Relaxed structures from a DFT study of La on Al's site in a stack of amorphous Al2O3 between Mo(110) electrodes with 6.2 more O per nm²

They can include metastable forms and reference structures, such as a clean host or a free molecule. Learned potentials proposed many of the starting structures, and made any amorphous part.

A periodic cell (Al65LaMo80O113), relaxed in HSE06:
259
Lattice="10.3305 0 0 -0.961 10.8722 0 -0.2995 -0.2662 28.168" pbc="T T T"
Mo 1.632 2.416 0.028
Mo 9.421 2.921 0.045
Mo 6.532 3.778 0.018
Mo 8.834 5.809 0.035
Mo 0.988 7.759 0.016
Mo 6.924 1.108 0.133
Mo 4.271 1.641 0.095
Mo 1.069 5.254 0.126
Mo 3.467 9.875 0.085
Mo 0.843 10.577 0.119
Mo 3.621 7.203 0.201
Mo -0.423 9.535 2.126
Mo 7.286 10.132 2.14
Mo 2.968 0.672 2.188
Mo 7.959 1.977 2.207
Mo 5.337 2.696 2.231
Mo 2.709 3.386 2.153
Mo 0.02 4.035 2.237
Mo 7.715 4.759 2.181
Mo 5.082 5.392 2.225
Mo 2.459 6.092 2.207
Mo -0.197 6.845 2.23
Mo 7.476 7.486 2.172
Mo 4.857 8.128 2.194
Mo 4.631 10.783 2.238
Mo 0.317 1.356 2.251
Mo 2.172 8.827 2.272
Mo 9.429 0.33 4.387
Mo 6.83 1.008 4.442
Mo 4.157 1.671 4.44
Mo 1.511 2.363 4.421
Mo 9.189 3.073 4.427
Mo 6.555 3.709 4.426
Mo 3.922 4.414 4.407
Mo 1.267 5.105 4.429
Mo 8.934 5.771 4.433
Mo 6.31 6.455 4.388
Mo 3.67 7.132 4.441
Mo 1.021 7.811 4.38
Mo 8.685 8.502 4.409
Mo 6.063 9.175 4.441
Mo 3.444 9.837 4.431
Mo 0.771 10.505 4.433
Mo -0.405 9.506 6.549
Mo 0.296 1.334 6.624
Mo 7.982 1.976 6.646
Mo 5.381 2.669 6.628
Mo 2.702 3.36 6.618
Mo 0.037 4.046 6.646
Mo 7.715 4.757 6.609
Mo 5.092 5.389 6.606
Mo 2.452 6.067 6.615
Mo -0.205 6.776 6.647
Mo 7.504 7.497 6.588
Mo 2.985 0.627 6.669
Mo 4.886 8.102 6.672
Mo 2.24 8.791 6.68
Mo 7.279 10.176 6.681
Mo 4.679 10.791 6.762
Mo 8.877 5.807 8.701
Mo 6.203 6.222 8.745
Mo 1.004 7.872 8.739
Mo 9.583 0.235 8.797
Mo 4.158 1.606 8.787
Mo 1.586 2.308 8.794
Mo 9.172 3.237 8.751
Mo 3.97 4.244 8.786
Mo 1.332 5.071 8.79
Mo 8.821 8.523 8.785
Mo 0.843 10.476 8.822
Mo 6.754 0.965 8.936
Mo 6.639 3.577 8.886
Mo 6.089 8.893 8.939
Mo 3.553 9.679 8.923
Mo 3.616 7.12 9.008
O -0.174 1.994 10.028
O -0.325 4.735 9.99
O 7.416 7.537 10.028
O 2.589 1.061 10.133
O 2.347 3.832 10.116
O 4.992 0.379 10.204
O 4.606 5.717 10.162
O 1.712 6.604 10.187
O 6.933 10.488 10.171
O 4.544 8.509 10.464
O 6.498 4.26 10.926
Al 0.294 6.637 11.41
Al 3.684 0.422 11.527
O 7.287 1.628 11.623
Al -0.251 2.253 11.743
Al 2.737 3.365 11.744
Al 5.251 5.222 11.775
Al 7.628 7.274 11.776
Al 8.09 0.136 11.891
O 8.974 6.23 12.033
Al 7.303 3.245 12.099
O 0.505 8.302 12.087
O 9.845 0.533 12.249
O 3.93 2.097 12.185
O 5.927 6.843 12.249
Al 4.599 8.178 12.35
O 8.156 8.906 12.313
O 1.287 2.703 12.423
Al -0.452 9.804 12.381
O 9.013 3.457 12.494
O 1.243 10.614 12.488
O 3.649 4.695 12.553
O 3.652 9.978 12.587
O 0.915 5.532 12.674
O 3.044 7.399 12.659
Al 2.029 8.918 12.848
O 6.052 3.863 13.333
Al 9.676 4.882 13.424
Al 2.492 5.866 13.415
O 6.565 10.47 13.513
Al 4.768 2.593 13.677
Al 7.801 9.329 14.032
O 5.02 8.588 14.137
Al 4.778 10.44 14.069
O 5.749 1.332 14.303
O -0.796 9.774 14.311
La 1.479 1.513 14.379
O 8.177 5.393 14.363
O 1.712 8.781 14.555
O 3.497 2.258 14.885
O 0.165 4.081 14.867
Al 6.794 4.366 14.93
O 7.425 7.98 15.034
O 2.353 5.666 15.083
O -0.208 6.996 15.421
O 8.017 3.113 15.472
Al 0.153 8.736 15.513
Al 8.402 6.603 15.592
Al 5.623 7.742 15.649
O 3.692 10.499 15.56
O 5.94 5.891 15.666
Al 2.839 9.039 15.893
Al 4.758 1.453 15.998
Al 0.883 5.593 16.044
O 5.574 3.409 16.091
Al 9.64 3.234 16.311
O 3.938 7.788 16.402
O 0.724 2.015 16.464
O 1.369 9.351 16.826
Al 7.116 2.689 16.95
O 9.237 9.141 17.035
O 6.373 9.159 17.011
O 6.185 1.151 17.12
O -0.406 4.77 17.189
Al 5.572 4.993 17.239
O 8.101 6.682 17.32
O 3.451 1.343 17.521
O 1.699 6.452 17.494
O 8.706 2.195 17.656
Al 7.793 8.366 17.701
Al 1.718 1.672 17.836
O 7.104 4.287 17.831
Al 3.539 6.71 17.765
O 3.861 4.836 17.938
Al 5.731 10.526 17.936
O 5.417 6.654 18.127
Al 0.223 9.576 18.078
Al 8.695 5.283 18.503
O 4.231 9.92 18.616
O 1.164 0.285 18.783
Al 4.191 0.487 18.885
O 1.681 3.001 19.004
Al 1.141 6.83 19.121
O 7.568 0.338 19.343
Al 2.971 4.186 19.279
O 2.978 7.578 19.314
Al 8.458 1.967 19.366
O -0.529 6.44 19.507
O 7.57 8.223 19.498
O 0.353 8.618 19.543
Al 6.266 6.868 19.635
O 9.265 3.854 19.751
O 7.474 5.69 19.939
O 5.134 1.368 19.998
O 2.252 10.331 19.951
O 2.045 5.49 20.086
Al 0.419 3.073 20.238
Al 3.448 9.083 20.176
O 7.166 2.768 20.324
O 9.911 1.485 20.381
Al 9.15 7.896 20.43
Al 0.6 10.542 20.528
O 3.812 3.519 20.683
Al 6.485 0.396 20.83
O 4.941 6.648 20.791
Al 7.759 4.324 20.957
Al 3.169 6.552 21.005
Al 5.473 2.817 21.055
O 4.786 9.639 21.197
O -0.893 9.783 21.335
O 2.626 8.094 21.727
O 1.105 3.517 21.843
Al 9.502 0.492 21.867
O 1.98 0.678 21.878
O 6.122 4.395 21.887
O 6.917 10.582 21.982
O 6.024 1.537 22.234
Al 2.896 3.786 22.23
O 9.058 7.518 22.227
O 8.873 4.7 22.334
O 3.45 5.475 22.447
O 8.903 2.103 22.543
Al 5.323 5.904 22.456
Al 5.887 9.198 22.509
O 6.249 7.485 22.742
Al -0.363 3.45 22.87
Al -0.999 9.145 23.166
Al 2.978 0.85 23.254
Al 7.345 1.93 23.274
O 3.628 2.557 23.264
Al 8.918 6.13 23.331
Al 2.215 8.53 23.379
O -0.142 0.113 23.518
O 2.848 10.159 23.719
O 0.511 8.555 23.901
O 5.37 9.236 24.22
O 0.024 5.777 24.337
O 5.14 5.838 24.348
O 7.011 3.293 24.352
O 7.926 8.981 24.365
O 0.147 3.018 24.455
O 7.601 6.127 24.484
O 2.508 7.284 24.631
Al 6.618 7.691 24.593
O 7.332 0.838 24.659
Al 0.456 1.246 24.772
O 2.184 1.28 24.798
O 2.565 4.307 24.918
Al 4.148 10.287 24.982
Al 6.45 4.806 25.114
Al 3.489 5.847 25.058
Al 3.5 2.64 25.199
Al 0.695 7.257 25.242
O 4.81 1.153 25.334
Al 7.499 10.495 25.266
Al 0.823 4.445 25.397
Al 6.277 2.139 25.551
O 5.106 3.569 25.907
O 9.873 0.421 26.017
O 1.201 5.968 26.498
O 6.595 7.727 26.484
O -0.364 8.072 26.499
O 4.158 9.49 26.536
O 4.083 5.9 26.767
O 0.346 3.466 26.894
O 7.056 4.982 26.855
O 7.335 2.298 26.965
O 2.945 2.614 26.988
O 6.773 10.392 26.951
Mo 8.4 7.891 27.907
Mo 5.889 6.368 27.984
Mo 5.683 8.913 27.996
Mo 9.38 0.259 28.081
Mo 3.872 4.228 28.079
